Relaxed surfaces of ReMg3Ti4N8 (R-3m)

Miller indices refer to the conventional cell with roughly a = 6.0 Å, c = 14.5 Å. A slab's termination, or an adsorbate's site, needn't be the most stable one. Unless it was free, the lattice is the bulk crystal's, which may come from another functional.

A (01-12) slab (9 Mg, 24 N, 3 Re and 12 Ti atoms, net moment 2.2 μB), relaxed in r2SCAN with the first 16 atoms held:
48
Lattice="5.9921 0 0 0 6.029 0 0 0 25.4081" pbc="T T F"
Ti 0.037 0 11.624
Mg 3.033 0 11.624
N 1.503 1.509 11.648
N 4.563 1.509 11.6
Ti 0.037 3.015 11.624
Re 3.033 3.015 11.624
N 1.503 4.52 11.648
N 4.563 4.52 11.6
N 0.089 0 13.727
Ti 1.554 1.507 13.749
Mg 4.55 1.507 13.749
N 0.138 3.015 13.69
Ti 1.554 4.522 13.749
Mg 4.55 4.522 13.749
N 2.969 0 13.808
N 3.018 3.015 13.771
N 1.518 1.453 7.326
N 4.446 1.508 7.32
Mg 0.075 3.015 7.29
N 4.446 4.521 7.32
N 1.518 4.576 7.326
Ti 2.907 0 7.48
Ti 3.081 3.015 7.507
Re 5.914 0 7.576
N 3.09 0 9.406
Ti 4.6 1.491 9.419
Ti 4.6 4.538 9.419
Mg 1.545 1.528 9.516
N 3.084 3.015 9.47
N 5.96 3.015 9.529
Mg 1.545 4.501 9.516
N 0.045 0 9.576
Re 0.256 0 15.824
Ti 2.938 0 15.92
N 4.574 1.468 15.914
N 1.617 1.566 15.866
Mg 0.062 3.015 15.869
Ti 2.969 3.015 15.869
N 1.617 4.463 15.866
N 4.574 4.561 15.914
Ti 4.638 1.519 17.832
Ti 4.638 4.51 17.832
N 3.177 0 17.944
N 3.192 3.015 17.949
N 0.051 0 17.992
Mg 1.593 1.531 18.091
N 5.982 3.015 18.072
Mg 1.593 4.498 18.091
